Relaxed structures from a DFT study of the 180° domain wall on (10-10) in R3c LiNbO3

They can include metastable forms and reference structures, such as a clean host or a free molecule. Learned potentials proposed many of the starting structures, and made any amorphous part.

The unit cell (LiNbO3), relaxed in r2SCAN+rVV10:
{"group": "R3c", "cell": {"a": 5.219, "c": 13.682}, "sites": [["Li", "6a", 0, 0, 0.2981], ["Nb", "6a", 0, 0, 0.0181], ["O", "18b", 0.0496, 0.3427, 0.5812]]}

The unit cell (LiNbO3), relaxed in LDA:
{"group": "R3c", "cell": {"a": 5.17, "c": 13.524}, "sites": [["Li", "6a", 0, 0, 0.2979], ["Nb", "6a", 0, 0, 0.0165], ["O", "18b", 0.0497, 0.3442, 0.5818]]}

The unit cell (LiNbO3), relaxed in HSE06:
{"group": "R3c", "cell": {"a": 5.234, "c": 13.704}, "sites": [["Li", "6a", 0, 0, 0.299], ["Nb", "6a", 0, 0, 0.0183], ["O", "18b", 0.0554, 0.3413, 0.5809]]}

The unit cell (LiNbO3), relaxed in r2SCAN:
{"group": "R3c", "cell": {"a": 5.24, "c": 13.735}, "sites": [["Li", "6a", 0, 0, 0.2985], ["Nb", "6a", 0, 0, 0.0182], ["O", "18b", 0.052, 0.342, 0.5811]]}

The unit cell (LiNbO3), relaxed in PBEsol:
{"group": "R3c", "cell": {"a": 5.236, "c": 13.671}, "sites": [["Li", "6a", 0, 0, 0.202], ["Nb", "6a", 0, 0, 0.4826], ["O", "18b", 0.0093, 0.3872, 0.7518]]}
